Relaxed structures: R-3m Ba3V2O8(01-12) on Pnma LaCrO3(100)

1 cell of Ba3V2O8(01-12) on 1 of LaCrO3(100), with [2-1-10] along [001]; the film is strained by −1.2% and −4.1% in the plane and +2.3% along its normal. The learned potential PET-MAD placed the film on the substrate, for up to three pairs of terminations. DFT then relaxed up to 6 Å on each side of the interface, with the rest of the substrate held and the rest of the film rigid, and the same atoms of each slab alone.

The interface (12 Ba, 14 Cr, 14 La, 74 O and 8 V atoms), relaxed in r2SCAN+rVV10:
122
Lattice="5.5128 0 0 0 7.74 0 0 0 51.2" pbc="T T F"
O 3.784 0.079 6.567
O 3.779 3.79 6.565
O 0.411 1.936 7.403
La 2.916 5.806 7.424
Cr 5.374 0.075 7.604
La 2.815 1.937 7.631
Cr 5.372 3.796 7.602
O 5.368 5.802 7.586
O 1.535 4.082 8.683
O 1.533 7.529 8.68
O 4.346 0.261 9.196
O 4.344 3.605 9.196
La 0.088 5.804 10.132
Cr 2.759 0.011 10.289
O 2.404 1.934 10.284
Cr 2.759 3.859 10.29
O 3.11 5.805 10.265
La 0 1.935 10.478
O 1.263 4.156 11.543
O 1.264 7.452 11.543
O 4.004 0.288 11.826
O 4.004 3.582 11.826
O 0.384 1.935 13.02
La 2.73 5.805 12.951
Cr 0 0 13.062
Cr 0 3.87 13.062
O 5.129 5.805 13.105
La 2.783 1.935 13.174
O 1.509 4.158 14.298
O 1.509 7.452 14.298
O 4.266 0.288 14.562
O 4.266 3.582 14.562
La 0.026 5.805 15.686
Cr 2.756 0 15.797
O 2.372 1.935 15.755
Cr 2.756 3.87 15.797
O 3.14 5.805 15.84
La 5.486 1.935 15.909
O 1.247 4.158 17.033
O 1.247 7.452 17.033
O 4.004 0.288 17.297
O 4.004 3.582 17.297
La 2.73 5.805 18.421
Cr 0 0 18.532
O 0.384 1.935 18.49
Cr 0 3.87 18.532
La 2.783 1.935 18.643
O 5.129 5.805 18.575
O 1.546 4.148 19.727
O 1.538 7.461 19.731
O 4.277 0.244 20.079
O 4.285 3.623 20.078
La 5.486 5.802 21.079
O 2.368 1.935 21.151
Cr 2.719 0.018 21.292
Cr 2.734 3.85 21.291
O 3.074 5.805 21.35
La 5.445 1.929 21.407
O 1.107 4.093 22.342
O 1.088 7.514 22.363
O 3.83 0.264 22.935
O 3.873 3.599 22.93
O 0.246 1.932 23.938
Cr 0.1 3.869 23.875
La 2.765 5.824 23.88
Cr 0.06 7.724 23.907
O 5.213 5.784 24.001
La 2.649 1.906 24.484
O 1.633 3.992 25.035
O 1.519 7.614 25.068
O 3.528 6.343 26.333
O 3.549 1.409 26.75
Ba 0.609 5.707 26.76
V 3.386 7.592 27.487
O 1.961 7.429 28.424
O 1.871 4.208 28.513
O 4.708 4.232 28.453
Ba 0.507 1.938 28.593
O 4.661 7.395 28.602
V 3.312 3.997 29.374
O 3.352 2.415 30.006
Ba 0.556 5.757 30.396
O 3.317 5.179 30.63
O 0.564 0.737 31.015
Ba 3.312 0.141 31.187
O 0.553 3.474 31.628
V 0.552 1.913 32.28
O 1.929 6.301 32.963
O 4.689 6.303 32.964
Ba 3.309 4.005 33.111
O 1.929 1.712 33.267
O 4.688 1.71 33.267
V 0.553 6.103 33.952
O 0.552 4.559 34.642
Ba 3.31 0.111 35.017
O 0.551 7.255 35.222
O 3.309 2.853 35.621
Ba 0.552 2.252 35.831
O 3.306 5.549 36.217
V 3.308 3.999 36.896
O 1.932 0.648 37.58
O 4.685 0.647 37.579
Ba 0.553 6.091 37.727
O 1.931 3.795 37.883
O 4.686 3.797 37.883
V 3.309 0.449 38.568
O 3.309 6.633 39.23
Ba 0.554 2.221 39.66
O 3.307 1.631 39.824
O 0.552 4.943 40.265
Ba 3.31 4.346 40.44
O 0.55 7.662 40.835
V 0.552 6.11 41.532
Ba 3.311 0.465 42.221
O 1.965 2.789 42.317
O 4.66 2.787 42.311
O 1.976 5.879 42.432
O 4.64 5.878 42.431
V 0.553 2.493 43.281
O 0.554 0.883 43.728
Ba 3.308 4.349 44.062
O 0.549 3.587 44.589

The slab of Pnma LaCrO3(100) alone (14 Cr, 14 La and 42 O atoms), relaxed in r2SCAN+rVV10:
70
Lattice="5.5128 0 0 0 7.74 0 0 0 32" pbc="T T F"
O 3.784 0.079 6.776
O 3.779 3.79 6.775
O 0.411 1.936 7.612
La 2.916 5.806 7.633
Cr 5.374 0.075 7.813
La 2.815 1.937 7.84
Cr 5.372 3.796 7.812
O 5.368 5.802 7.795
O 1.535 4.082 8.893
O 1.533 7.529 8.89
O 4.346 0.261 9.406
O 4.344 3.605 9.405
La 0.088 5.804 10.341
Cr 2.759 0.011 10.498
O 2.404 1.934 10.494
Cr 2.759 3.859 10.499
O 3.11 5.805 10.475
La 0 1.935 10.687
O 1.263 4.156 11.753
O 1.264 7.452 11.752
O 4.004 0.288 12.036
O 4.004 3.582 12.036
O 0.384 1.935 13.229
La 2.73 5.805 13.161
Cr 0 0 13.272
Cr 0 3.87 13.272
O 5.129 5.805 13.315
La 2.783 1.935 13.383
O 1.509 4.158 14.508
O 1.509 7.452 14.508
O 4.266 0.288 14.771
O 4.266 3.582 14.771
La 0.026 5.805 15.896
Cr 2.756 0 16.007
O 2.372 1.935 15.964
Cr 2.756 3.87 16.007
O 3.14 5.805 16.05
La 5.486 1.935 16.118
O 1.247 4.158 17.243
O 1.247 7.452 17.243
O 4.004 0.288 17.506
O 4.004 3.582 17.506
La 2.73 5.805 18.631
Cr 0 0 18.742
O 0.384 1.935 18.699
Cr 0 3.87 18.742
O 5.129 5.805 18.785
La 2.783 1.935 18.853
O 1.536 4.123 19.946
O 1.536 7.488 19.946
O 4.271 0.27 20.256
O 4.271 3.6 20.256
La 5.488 5.805 21.325
O 2.413 1.935 21.51
Cr 2.759 3.873 21.483
O 3.082 5.805 21.494
Cr 2.759 7.737 21.483
La 5.444 1.935 21.621
O 1.153 4.113 22.582
O 1.153 7.497 22.582
O 3.988 0.201 23.047
O 3.988 3.669 23.048
O 0.235 1.935 24.145
La 2.759 5.805 24.104
Cr 0.187 3.917 24.167
Cr 0.187 7.692 24.168
La 2.661 1.935 24.286
O 5.253 5.805 24.295
O 1.806 3.952 25.161
O 1.807 7.657 25.16

The strained slab of R-3m Ba3V2O8(01-12) alone (12 Ba, 32 O and 8 V atoms), relaxed in r2SCAN+rVV10:
52
Lattice="5.5128 0 0 0 7.74 0 0 0 32" pbc="T T F"
O 3.409 6.497 6.843
Ba 0.537 5.759 7.338
O 3.618 1.448 7.648
V 3.341 7.609 8.128
O 1.811 4.208 8.989
O 4.662 4.265 8.988
O 1.819 7.415 8.952
Ba 0.39 1.907 9.216
O 4.613 7.248 9.24
V 3.246 4.012 9.889
O 3.307 2.458 10.588
Ba 0.5 5.747 10.984
O 3.226 5.18 11.156
O 0.507 0.719 11.608
Ba 3.254 0.142 11.762
O 0.495 3.46 12.193
V 0.497 1.907 12.857
O 1.874 6.295 13.54
O 4.634 6.296 13.541
Ba 3.255 3.998 13.688
O 1.875 1.705 13.844
O 4.633 1.703 13.844
V 0.498 6.096 14.529
O 0.497 4.552 15.22
Ba 3.255 0.105 15.594
O 0.497 7.248 15.8
O 3.254 2.846 16.198
Ba 0.497 2.245 16.409
O 3.252 5.542 16.794
V 3.254 3.992 17.474
O 1.877 0.641 18.157
O 4.63 0.64 18.157
Ba 0.498 6.084 18.305
O 1.877 3.788 18.461
O 4.631 3.791 18.46
V 3.254 0.442 19.146
O 3.254 6.627 19.807
Ba 0.499 2.214 20.237
O 3.252 1.624 20.401
O 0.497 4.936 20.843
Ba 3.255 4.34 21.017
O 0.495 7.655 21.413
V 0.498 6.103 22.11
Ba 3.256 0.458 22.798
O 1.91 2.782 22.895
O 4.605 2.78 22.888
O 1.922 5.873 23.01
O 4.585 5.872 23.008
V 0.498 2.486 23.858
O 0.5 0.876 24.305
Ba 3.253 4.342 24.64
O 0.494 3.58 25.167

The slab of Pnma LaCrO3(100) alone (14 Cr, 14 La and 42 O atoms), relaxed in r2SCAN+rVV10:
70
Lattice="5.5128 0 0 0 7.74 0 0 0 32" pbc="T T F"
O 1.984 0.02 6.739
O 3.777 3.854 6.783
Cr 0.359 0.042 7.725
O 0.194 1.935 7.727
O 5.299 5.967 7.691
La 2.791 2.012 7.818
Cr 5.338 3.875 7.803
La 2.885 5.902 7.771
O 1.504 4.112 8.765
O 4.057 0.247 9.11
O 1.262 7.555 9.347
O 4.347 3.708 9.429
La 0.024 5.82 10.44
Cr 2.74 0.041 10.537
O 2.385 1.991 10.47
Cr 2.768 3.875 10.547
O 3.068 5.811 10.526
La 5.477 1.873 10.579
O 1.236 4.157 11.73
O 1.303 7.46 11.88
O 4.004 0.288 12.041
O 4.004 3.582 12.041
O 0.384 1.935 13.234
La 2.73 5.805 13.165
Cr 0 0 13.277
Cr 0 3.87 13.277
O 5.129 5.805 13.319
La 2.783 1.935 13.388
O 1.509 4.158 14.512
O 1.509 7.452 14.512
O 4.266 0.288 14.776
O 4.266 3.582 14.776
La 0.026 5.805 15.9
Cr 2.756 0 16.012
O 2.372 1.935 15.969
Cr 2.756 3.87 16.012
La 5.486 1.935 16.123
O 3.14 5.805 16.054
O 1.247 4.158 17.247
O 1.247 7.452 17.247
O 4.004 0.288 17.511
O 4.004 3.582 17.511
La 2.73 5.805 18.635
Cr 0 0 18.747
O 0.384 1.935 18.704
Cr 0 3.87 18.747
O 5.129 5.805 18.789
La 2.783 1.935 18.858
O 1.572 4.099 19.932
O 4.139 0.266 20.105
O 1.388 7.476 20.117
O 4.312 3.6 20.279
La 0.018 5.821 21.424
La 0.011 1.913 21.521
O 2.464 1.896 21.495
Cr 2.782 3.844 21.483
O 3.095 5.766 21.506
Cr 2.784 7.693 21.485
O 1.138 4.012 22.545
O 4.355 0.117 22.629
O 1.518 7.497 23.019
O 3.974 3.622 23.074
La 2.723 1.835 24.196
O 0.205 1.858 24.213
Cr 0.211 3.817 24.159
La 2.823 5.711 24.171
O 5.334 5.724 24.234
Cr 5.327 7.668 24.195
O 1.832 3.864 25.144
O 3.701 7.726 25.184
